Relaxed crystal structures

CsCuSe3 (C2/c), relaxed in r2SCAN:
{"group": "C2/c", "cell": {"a": 7.596, "b": 12.4, "c": 10.083, "beta": 133.54}, "sites": [["Cs", "4e", 0, 0.0448, 0.25], ["Cu", "4c", 0.25, 0.25, 0], ["Se", "8f", 0.3169, 0.2671, 0.2649], ["Se", "4e", 0, 0.3481, 0.25]]}

CsCuSe3 (P-1), relaxed in r2SCAN:
{"group": "P-1", "cell": {"a": 5.617, "b": 9.273, "c": 7.438, "alpha": 60.34, "beta": 70.38, "gamma": 65.34}, "sites": [["Cs", "2i", 0.1292, 0.2993, 0.3246], ["Cu", "2i", 0.219, 0.0411, 0.958], ["Se", "2i", 0.7973, 0.2321, 1.0318], ["Se", "2i", 0.5754, 0.1362, 0.699], ["Se", "2i", 0.5575, 0.3795, 0.7409]]}

Rb2CuSbSe4 (P21/m), relaxed in r2SCAN:
{"group": "P2_1/m", "cell": {"a": 7.06, "b": 7.593, "c": 10.47, "beta": 97.46}, "sites": [["Cu", "2a", 0, 0, 0], ["Sb", "2e", 0.245, 0.25, 0.2691], ["Se", "4f", 1.0535, 0.9729, 0.2152], ["Se", "2e", 0.2953, 0.25, 0.5066], ["Se", "2e", 0.5405, 0.25, 0.1692], ["Rb", "2e", 0.4786, 0.25, 0.8337], ["Rb", "2e", 0.7911, 0.25, 0.4762]]}

KCuIn2Se4 (Cc), relaxed in r2SCAN:
{"group": "Cc", "cell": {"a": 6.892, "b": 11.705, "c": 11.399, "beta": 91.25}, "sites": [["K", "4a", 0, -0.0013, 0], ["In", "4a", 0.086, 0.3574, 0.2456], ["In", "4a", 0.5929, 0.2173, 0.3754], ["Cu", "4a", 0.6064, 0.2263, 0.1194], ["Se", "4a", 0.2567, 0.2416, 0.0805], ["Se", "4a", 0.2294, 0.2427, 0.4241], ["Se", "4a", 0.716, 0.3898, 0.2463], ["Se", "4a", 0.7387, 0.0632, 0.2395]]}
